Relaxed surfaces of Sc4InN3 (P63/mmc)

Miller indices refer to the conventional cell with roughly a = 3.3 Å, c = 25.2 Å. A slab's termination, or an adsorbate's site, needn't be the most stable one. Unless it was free, the lattice is the bulk crystal's, which may come from another functional.

A (10-19) slab (12 In, 36 N and 48 Sc atoms), relaxed in r2SCAN+rVV10 with the first 34 atoms held:
96
Lattice="3.2164 0 0 1.6082 35.5017 0 0 0 26.4285" pbc="T T F"
Sc 3.216 19.428 11.089
N 1.608 31.568 11.395
Sc 1.608 8.206 11.7
N 3.216 9.653 11.832
Sc 1.608 29.371 11.827
Sc 1.608 0.693 12.075
Sc 1.608 11.292 12.155
In 1.608 21.873 12.216
N 1.608 27.076 12.161
N 3.216 12.833 12.381
In 1.608 3.794 12.545
Sc 1.608 14.374 12.606
N 3.216 34.092 12.601
Sc 1.608 24.973 12.686
N 3.216 16.013 12.93
Sc 3.216 31.797 12.935
Sc 1.608 17.461 13.062
N 3.216 29.601 13.367
Sc 3.216 6.239 13.672
N 1.608 7.686 13.804
Sc 3.216 27.404 13.799
Sc 1.608 34.228 14.048
Sc 3.216 9.325 14.128
N 3.216 25.109 14.133
In 3.216 19.906 14.189
N 1.608 10.866 14.353
In 3.216 1.827 14.517
Sc 3.216 12.407 14.579
N 1.608 32.125 14.573
Sc 3.216 23.006 14.658
N 1.608 14.046 14.902
Sc 1.608 29.83 14.907
Sc 3.216 15.494 15.034
N 1.608 27.634 15.339
N 1.608 35.117 7.646
Sc 1.608 12.236 7.781
N 3.216 13.577 7.952
Sc 1.608 33.198 8.014
Sc 1.608 4.456 8.139
In 1.608 25.897 8.212
Sc 1.608 15.21 8.306
N 1.608 30.982 8.43
In 1.608 7.737 8.478
N 3.216 16.739 8.489
Sc 1.608 0.268 8.66
Sc 1.608 29.028 8.697
N 1.608 2.634 8.836
Sc 1.608 18.212 8.765
N 3.216 19.926 8.985
Sc 1.608 21.312 9.098
N 3.216 33.462 9.441
Sc 3.216 10.165 9.719
N 1.608 11.626 9.828
Sc 3.216 31.304 9.816
Sc 3.216 2.609 10.098
In 3.216 23.833 10.092
N 3.216 29.025 10.144
Sc 3.216 13.251 10.208
N 1.608 14.787 10.409
In 3.216 5.785 10.509
N 3.216 0.55 10.731
Sc 3.216 16.326 10.684
Sc 3.216 26.935 10.686
N 1.608 17.96 10.926
Sc 1.608 33.796 10.942
Sc 1.608 4.258 15.612
N 3.216 5.733 15.797
Sc 1.608 25.418 15.758
Sc 1.608 7.37 16.046
Sc 3.216 32.255 16.063
N 1.608 23.176 16.176
N 3.216 8.909 16.323
In 1.608 17.915 16.252
Sc 1.608 10.448 16.527
Sc 1.608 21.01 16.606
N 3.216 30.143 16.598
In 3.216 35.341 16.674
N 3.216 12.075 16.909
Sc 3.216 27.894 16.852
Sc 1.608 13.537 17.02
N 3.216 25.688 17.391
Sc 3.216 2.384 17.624
N 1.608 3.77 17.731
Sc 3.216 23.368 17.718
N 3.216 21.184 17.892
Sc 3.216 5.476 17.952
Sc 1.608 30.155 18.026
N 1.608 6.953 18.234
In 3.216 15.991 18.257
N 1.608 28.141 18.31
Sc 3.216 8.481 18.424
In 1.608 33.233 18.543
Sc 3.216 19.317 18.646
Sc 1.608 26.168 18.722
N 1.608 10.115 18.781
Sc 3.216 11.456 18.955

A (10-17) slab (10 In, 30 N and 40 Sc atoms), relaxed in r2SCAN+rVV10 with the first 26 atoms held:
80
Lattice="3.2164 0 0 1.6082 31.8132 0 0 0 25.8031" pbc="T T F"
N 3.216 16.569 10.902
N 3.216 25.744 10.968
Sc 1.608 30.525 11.151
In 3.216 20.588 11.669
Sc 3.216 23.723 11.75
N 1.608 28.399 11.852
Sc 1.608 1.261 11.954
In 1.608 4.397 12.035
Sc 1.608 26.273 12.553
N 3.216 31.053 12.736
N 1.608 8.415 12.802
Sc 3.216 6.962 12.851
Sc 3.216 10.081 12.92
N 1.608 11.638 12.952
Sc 3.216 13.196 12.985
N 1.608 14.862 13.103
Sc 3.216 16.314 13.054
N 1.608 24.037 13.169
Sc 3.216 28.818 13.352
In 1.608 18.88 13.87
Sc 1.608 22.015 13.951
N 3.216 26.691 14.053
In 3.216 2.689 14.236
Sc 1.608 31.367 14.155
Sc 3.216 24.565 14.754
N 1.608 29.346 14.937
Sc 1.608 4.499 7.591
In 1.608 7.76 7.566
N 1.608 31.449 7.7
Sc 1.608 29.595 8.305
Sc 3.216 10.471 8.407
N 1.608 2.778 8.501
N 1.608 11.867 8.469
Sc 1.608 0.406 8.632
Sc 3.216 13.488 8.619
N 1.608 15.056 8.632
Sc 3.216 16.542 8.724
N 1.608 18.261 8.74
Sc 3.216 19.655 8.669
N 1.608 27.422 8.99
In 1.608 22.259 9.345
Sc 1.608 25.529 9.529
N 3.216 30.026 9.685
Sc 3.216 2.91 9.758
In 3.216 6.121 9.762
Sc 3.216 27.935 10.319
N 3.216 0.95 10.638
Sc 1.608 8.675 10.62
N 3.216 10.128 10.566
Sc 1.608 11.772 10.729
N 3.216 13.34 10.759
Sc 1.608 14.895 10.846
Sc 1.608 18.048 10.894
Sc 1.608 5.242 15.015
N 3.216 6.729 15.019
Sc 1.608 8.39 15.065
N 3.216 9.946 15.15
Sc 1.608 11.513 15.178
N 3.216 13.158 15.342
Sc 1.608 14.612 15.289
N 3.216 22.384 15.44
Sc 1.608 27.149 15.526
Sc 3.216 20.29 16.136
In 3.216 17.17 16.174
N 1.608 25.044 16.333
Sc 3.216 29.561 16.366
In 1.608 0.989 16.585
Sc 1.608 22.77 16.939
N 3.216 27.606 16.929
Sc 3.216 3.623 17.233
N 1.608 5.02 17.17
Sc 3.216 6.743 17.19
N 1.608 8.233 17.281
Sc 3.216 9.8 17.292
N 1.608 11.424 17.44
N 1.608 20.627 17.391
Sc 3.216 12.82 17.502
Sc 3.216 25.685 17.594
In 1.608 15.553 18.354
Sc 1.608 18.865 18.363

A (10-13) slab (8 In, 24 N and 32 Sc atoms), relaxed in r2SCAN+rVV10 with the first 25 atoms held:
64
Lattice="3.2164 0 0 1.6082 26.49 0 0 0 27.9339" pbc="T T F"
N 1.608 12.381 11.671
Sc 3.216 10.77 12.113
Sc 3.216 0.05 12.464
N 1.608 9.291 12.6
Sc 1.608 21.203 12.646
Sc 3.216 23.869 12.554
Sc 3.216 18.531 12.737
Sc 3.216 7.811 13.087
N 1.608 6.2 13.53
In 3.216 15.547 13.702
Sc 1.608 12.856 13.785
N 3.216 22.096 13.922
N 1.608 24.894 13.873
N 1.608 19.299 13.97
In 1.608 2.156 14.142
Sc 3.216 4.847 14.058
N 3.216 11.502 14.314
Sc 1.608 9.891 14.757
Sc 3.216 25.662 15.107
N 3.216 8.412 15.243
Sc 1.608 22.99 15.197
Sc 3.216 20.324 15.29
Sc 1.608 17.652 15.38
Sc 1.608 6.933 15.73
N 3.216 5.322 16.173
Sc 3.216 20.294 7.56
In 3.216 17.251 8.183
Sc 1.608 14.57 8.525
N 1.608 20.983 8.634
N 3.216 13.277 9.051
Sc 1.608 11.64 9.6
N 3.216 10.205 10.001
Sc 1.608 19.326 10.073
Sc 3.216 22.029 10.109
Sc 1.608 8.708 10.52
N 3.216 7.155 10.941
In 1.608 16.441 10.972
Sc 3.216 13.772 11.158
N 3.216 20.135 11.292
N 1.608 22.749 11.252
Sc 1.608 5.812 11.356
In 3.216 3.12 11.505
N 3.216 25.689 11.689
In 1.608 14.624 16.34
Sc 3.216 11.899 16.483
N 3.216 18.544 16.528
N 3.216 24.025 16.538
N 1.608 21.223 16.552
Sc 1.608 3.923 16.681
In 3.216 1.232 16.911
N 1.608 10.557 16.902
Sc 3.216 8.996 17.323
N 1.608 7.501 17.839
Sc 1.608 19.463 17.789
Sc 3.216 22.164 17.81
Sc 1.608 24.817 17.779
Sc 3.216 6.058 18.243
N 1.608 4.43 18.787
N 3.216 20.347 19.143
N 1.608 23.097 19.192
Sc 3.216 3.127 19.317
In 1.608 0.43 19.685
Sc 1.608 21.174 20.257
Sc 3.216 23.894 20.378

A (10-13) slab (12 In, 36 N and 48 Sc atoms), relaxed in r2SCAN+rVV10 with the first 25 atoms held:
96
Lattice="3.2164 0 0 1.6082 26.49 0 0 0 33.2204" pbc="T T F"
N 3.216 11.502 14.314
Sc 1.608 9.891 14.757
Sc 3.216 25.662 15.107
N 3.216 8.412 15.243
Sc 1.608 22.99 15.197
Sc 3.216 20.324 15.29
Sc 1.608 17.652 15.38
Sc 1.608 6.933 15.73
N 3.216 5.322 16.173
In 1.608 14.668 16.345
Sc 3.216 11.977 16.429
N 3.216 24.015 16.517
N 3.216 18.42 16.614
N 1.608 21.218 16.565
Sc 1.608 3.968 16.701
In 3.216 1.277 16.785
N 1.608 10.624 16.957
Sc 3.216 9.013 17.4
Sc 3.216 22.111 17.841
Sc 1.608 24.783 17.75
N 1.608 7.533 17.887
Sc 1.608 19.445 17.933
Sc 3.216 16.774 18.023
Sc 3.216 6.054 18.373
N 1.608 4.443 18.816
Sc 3.216 20.294 7.581
In 3.216 17.257 8.208
Sc 1.608 14.576 8.53
N 1.608 20.976 8.665
N 3.216 13.293 9.059
Sc 1.608 11.662 9.623
N 3.216 10.236 10.027
Sc 1.608 19.313 10.093
Sc 3.216 22.002 10.148
Sc 1.608 8.756 10.535
N 3.216 7.192 10.938
In 1.608 16.425 11.002
Sc 3.216 13.788 11.172
Sc 1.608 5.852 11.34
N 3.216 20.112 11.314
N 1.608 22.738 11.287
In 3.216 3.146 11.47
N 3.216 25.654 11.537
N 1.608 12.4 11.676
Sc 3.216 0.063 12.21
Sc 3.216 10.819 12.176
Sc 3.216 23.933 12.495
N 1.608 9.318 12.609
Sc 3.216 18.484 12.734
Sc 1.608 21.165 12.701
Sc 3.216 7.833 13.097
N 1.608 6.239 13.502
In 3.216 15.552 13.708
Sc 1.608 12.882 13.823
Sc 3.216 4.89 14.031
N 1.608 19.26 13.96
N 3.216 22.028 13.962
N 1.608 24.835 13.951
In 1.608 2.198 14.066
Sc 1.608 11.076 19.099
In 3.216 13.792 19.092
N 1.608 17.547 19.248
N 3.216 20.365 19.19
N 1.608 23.159 19.159
Sc 3.216 3.067 19.31
In 1.608 0.394 19.435
N 3.216 9.728 19.627
Sc 1.608 8.127 20.031
Sc 3.216 23.947 20.392
N 3.216 6.642 20.519
Sc 3.216 18.602 20.54
Sc 1.608 21.29 20.475
Sc 1.608 15.916 20.812
Sc 1.608 5.14 20.953
N 3.216 3.56 21.455
In 1.608 12.849 21.673
Sc 3.216 10.116 21.79
N 1.608 19.522 21.824
N 3.216 22.314 21.798
N 3.216 16.842 21.883
Sc 1.608 2.171 21.965
In 1.608 26.013 22.146
N 1.608 8.778 22.189
Sc 3.216 7.208 22.591
Sc 1.608 23.115 23.049
N 1.608 5.732 23.099
Sc 1.608 17.805 23.097
Sc 3.216 20.472 23.072
Sc 3.216 4.303 23.506
N 1.608 2.682 24.071
N 3.216 18.687 24.447
N 1.608 21.412 24.464
Sc 3.216 1.396 24.606
In 3.216 25.212 24.904
Sc 1.608 19.515 25.549
Sc 3.216 22.218 25.645

A (10-16) slab (10 In, 30 N and 40 Sc atoms), relaxed in r2SCAN+rVV10 with the first 31 atoms held:
80
Lattice="3.2164 0 0 0 30.1863 0 0 0 26.1966" pbc="T T F"
Sc 1.608 23.49 11.01
Sc 0 26.087 11.622
N 1.608 21.305 11.788
In 1.608 1.635 12.089
Sc 0 13.595 12.236
Sc 1.608 28.688 12.236
Sc 0 10.48 12.395
N 1.608 12.15 12.391
N 1.608 8.924 12.476
N 0 24.017 12.476
N 1.608 5.698 12.561
Sc 0 7.369 12.557
Sc 0 4.253 12.715
Sc 1.608 19.346 12.715
In 1.608 16.214 12.862
N 1.608 26.729 13.164
Sc 0 21.948 13.33
Sc 1.608 24.545 13.941
N 0 19.763 14.107
In 0 0.092 14.409
Sc 1.608 12.053 14.556
Sc 0 27.146 14.556
Sc 1.608 8.937 14.715
N 0 10.608 14.71
N 0 7.382 14.795
N 1.608 22.475 14.795
N 0 4.156 14.881
Sc 1.608 5.827 14.876
Sc 1.608 2.711 15.035
Sc 0 17.804 15.035
In 0 14.672 15.182
In 1.608 4.693 7.378
Sc 0 16.59 7.595
Sc 1.608 1.48 7.654
N 1.608 15.213 7.774
N 1.608 12.011 7.91
Sc 0 13.5 7.892
Sc 0 7.432 8.028
N 1.608 8.827 7.988
Sc 0 10.452 8.014
In 1.608 19.224 8.068
Sc 1.608 22.287 8.15
N 0 26.992 8.145
Sc 0 25.174 8.721
N 1.608 30.048 8.723
Sc 1.608 27.769 9.046
N 0 22.767 9.388
In 0 3.232 9.698
Sc 1.608 15.163 9.947
Sc 0 0.074 9.963
Sc 1.608 12.019 10.131
N 0 13.683 10.06
N 0 7.251 10.208
Sc 1.608 8.9 10.248
N 0 10.463 10.161
N 1.608 25.493 10.182
Sc 1.608 5.81 10.372
Sc 0 20.833 10.411
In 0 17.774 10.476
N 0 28.332 10.943
N 0 25.215 15.514
Sc 1.608 20.428 15.622
Sc 0 23.092 16.212
N 1.608 18.345 16.426
Sc 0 10.423 16.898
Sc 1.608 25.563 16.896
In 1.608 28.774 16.869
Sc 0 7.407 16.954
N 1.608 9.019 16.957
Sc 0 4.343 17.089
N 1.608 5.833 17.066
N 1.608 2.637 17.194
N 0 21.072 17.223
Sc 0 1.242 17.348
In 1.608 13.092 17.479
N 1.608 23.658 17.589
Sc 1.608 16.224 17.674
Sc 0 18.828 17.859
Sc 1.608 21.837 18.393
N 0 17 18.515

A (10-18) slab (10 In, 30 N and 40 Sc atoms), relaxed in r2SCAN+rVV10 with the first 30 atoms held:
80
Lattice="3.2164 0 0 0 33.5927 0 0 0 25.322" pbc="T T F"
N 0 21.763 10.971
N 1.608 28.792 10.998
In 0 16.571 11.332
Sc 1.608 26.521 11.467
Sc 0 2.898 11.619
Sc 0 19.694 11.619
N 1.608 4.35 11.666
Sc 0 6.006 11.892
N 1.608 7.557 12.027
N 1.608 24.354 12.027
Sc 0 9.109 12.161
N 1.608 10.764 12.388
Sc 0 12.217 12.435
Sc 0 29.013 12.435
Sc 1.608 22.186 12.587
In 0 32.136 12.722
N 1.608 19.915 13.055
N 0 26.945 13.083
In 1.608 14.724 13.416
Sc 0 24.673 13.551
Sc 1.608 1.05 13.703
N 0 2.503 13.75
Sc 1.608 17.847 13.703
Sc 1.608 4.158 13.976
N 0 5.71 14.111
N 0 22.506 14.111
Sc 1.608 7.261 14.246
N 0 8.916 14.472
Sc 1.608 10.369 14.519
Sc 1.608 27.165 14.519
Sc 0 6.71 7.466
N 1.608 8.059 7.565
Sc 0 9.704 7.827
N 1.608 11.241 7.929
Sc 0 12.731 8.125
N 1.608 27.661 8.067
N 1.608 14.437 8.253
Sc 0 15.834 8.279
Sc 0 32.567 8.277
In 0 2.24 8.426
Sc 1.608 25.781 8.562
In 1.608 18.389 9.123
N 1.608 23.561 9.108
Sc 0 28.38 9.054
N 0 30.789 9.064
Sc 1.608 4.736 9.515
N 0 6.207 9.546
Sc 1.608 21.638 9.522
Sc 1.608 7.846 9.833
N 0 9.4 9.948
N 0 26.114 9.968
Sc 1.608 10.947 10.135
N 0 12.598 10.292
Sc 1.608 30.814 10.324
Sc 1.608 14.08 10.39
Sc 0 23.99 10.461
In 1.608 0.426 10.573
Sc 0 20.315 14.667
In 1.608 30.286 15.012
N 0 18.106 15.211
N 1.608 25.097 15.217
In 0 12.859 15.594
Sc 1.608 22.852 15.615
N 1.608 0.687 15.835
Sc 0 15.972 15.766
Sc 0 32.879 15.796
Sc 0 2.39 15.964
N 1.608 3.874 16.149
Sc 0 5.444 16.253
N 1.608 20.69 16.276
N 1.608 7.055 16.487
Sc 0 8.45 16.621
Sc 0 25.187 16.645
Sc 1.608 18.389 16.735
N 1.608 16.221 17.041
N 0 23.191 17.043
In 0 28.264 16.968
Sc 0 21.241 17.577
In 1.608 11.102 17.654
Sc 1.608 14.4 17.893

A (10-17) slab (10 In, 30 N and 40 Sc atoms), relaxed in r2SCAN+rVV10 with the first 27 atoms held:
80
Lattice="3.2164 0 0 1.6082 31.8132 0 0 0 25.8233" pbc="T T F"
Sc 1.608 4.659 10.886
N 3.216 6.326 11.004
Sc 1.608 7.778 10.955
N 3.216 15.501 11.07
Sc 1.608 20.281 11.253
In 3.216 10.344 11.77
Sc 3.216 13.479 11.852
N 1.608 18.155 11.954
Sc 3.216 22.831 12.056
In 3.216 25.966 12.137
Sc 1.608 16.029 12.655
N 3.216 20.81 12.838
N 3.216 29.984 12.904
Sc 1.608 28.532 12.952
Sc 1.608 31.651 13.022
N 1.608 1.395 13.054
Sc 3.216 2.952 13.087
N 1.608 4.619 13.205
Sc 3.216 6.071 13.156
N 1.608 13.793 13.271
Sc 3.216 18.574 13.454
In 1.608 8.637 13.971
Sc 1.608 11.772 14.053
N 3.216 16.448 14.155
Sc 1.608 21.124 14.257
In 1.608 24.259 14.338
Sc 3.216 14.322 14.856
Sc 3.216 16.76 7.573
Sc 3.216 26.132 7.701
In 3.216 29.354 7.66
N 1.608 21.424 7.845
Sc 1.608 19.575 8.316
Sc 3.216 0.227 8.504
N 1.608 1.624 8.557
N 3.216 24.436 8.647
Sc 3.216 3.238 8.693
N 1.608 4.813 8.699
Sc 3.216 6.302 8.788
N 1.608 8.008 8.807
Sc 3.216 9.408 8.766
N 1.608 17.136 8.797
Sc 3.216 22.146 8.798
In 1.608 11.993 9.465
Sc 1.608 15.095 9.686
N 3.216 19.789 9.775
Sc 1.608 24.563 9.901
In 1.608 27.732 9.868
Sc 3.216 17.712 10.478
N 1.608 22.568 10.736
Sc 3.216 30.257 10.724
N 1.608 31.708 10.666
Sc 1.608 1.536 10.823
N 3.216 3.104 10.837
N 1.608 19.124 15.072
Sc 3.216 26.809 15.117
N 1.608 28.292 15.121
Sc 3.216 29.952 15.166
N 1.608 31.499 15.248
Sc 1.608 1.248 15.276
N 3.216 2.876 15.416
Sc 1.608 4.32 15.361
N 3.216 12.198 15.489
Sc 1.608 16.951 15.612
In 3.216 6.802 16.194
Sc 3.216 9.999 16.541
N 1.608 14.861 16.479
Sc 3.216 19.368 16.475
In 3.216 22.577 16.679
Sc 1.608 12.567 16.963
N 3.216 17.415 17.027
Sc 1.608 25.194 17.34
N 3.216 26.587 17.273
Sc 1.608 28.309 17.295
N 3.216 29.792 17.383
Sc 1.608 31.362 17.394
N 1.608 1.164 17.536
N 1.608 10.687 17.454
Sc 3.216 2.564 17.591
Sc 3.216 15.542 17.702
In 1.608 5.214 18.361

A (10-18) slab (10 In, 30 N and 40 Sc atoms), relaxed in r2SCAN+rVV10:
80
Lattice="3.2164 0 0 0 33.5927 0 0 0 25.2944" pbc="T T F"
N 0 0.198 7.478
In 1.608 22.25 7.702
Sc 1.608 8.689 8.058
Sc 1.608 25.232 8.095
Sc 0 31.914 8.103
N 0 10.027 8.21
Sc 1.608 0.936 8.374
Sc 1.608 11.649 8.539
N 0 13.16 8.689
N 0 29.887 8.773
In 1.608 4.205 8.906
Sc 1.608 14.63 8.909
N 0 16.3 9.034
Sc 1.608 17.686 9.012
Sc 0 27.881 9.079
N 0 25.46 9.44
N 1.608 32.397 9.519
In 0 20.258 9.649
Sc 0 6.664 10.013
N 1.608 8.135 10.116
Sc 0 23.368 10.12
Sc 1.608 30.213 10.084
Sc 0 9.757 10.476
N 1.608 28.038 10.578
N 1.608 11.297 10.654
Sc 0 12.832 10.903
Sc 0 32.78 10.938
In 0 2.27 10.977
N 1.608 14.468 11.091
Sc 1.608 25.885 11.107
Sc 0 15.943 11.188
N 1.608 23.609 11.574
N 0 30.711 11.743
Sc 1.608 4.754 12.033
In 1.608 18.419 12.003
N 0 6.227 12.139
Sc 1.608 21.49 12.171
Sc 0 28.366 12.16
Sc 1.608 7.859 12.421
N 0 9.405 12.647
N 0 26.201 12.647
Sc 1.608 10.951 12.873
Sc 0 24.036 13.135
Sc 1.608 30.913 13.123
N 0 12.584 13.156
In 1.608 0.391 13.292
Sc 1.608 14.056 13.261
N 0 21.692 13.551
N 1.608 28.794 13.72
Sc 0 2.867 14.106
N 1.608 4.342 14.204
Sc 1.608 26.518 14.187
In 0 16.541 14.317
Sc 0 5.978 14.392
Sc 0 19.623 14.356
N 1.608 7.514 14.64
N 1.608 24.365 14.717
Sc 0 9.053 14.819
N 1.608 10.675 15.178
Sc 1.608 22.19 15.21
Sc 0 29.035 15.175
Sc 0 12.147 15.282
In 0 32.145 15.645
N 1.608 20.005 15.776
N 0 26.943 15.855
Sc 0 24.522 16.216
Sc 1.608 1.124 16.282
N 0 2.51 16.26
Sc 1.608 4.18 16.385
In 1.608 14.605 16.388
N 0 22.516 16.521
N 0 5.65 16.605
Sc 1.608 7.161 16.755
Sc 1.608 17.875 16.921
N 0 8.783 17.085
Sc 1.608 10.121 17.236
Sc 0 20.489 17.192
Sc 1.608 27.171 17.199
In 1.608 30.153 17.592
N 0 18.613 17.816
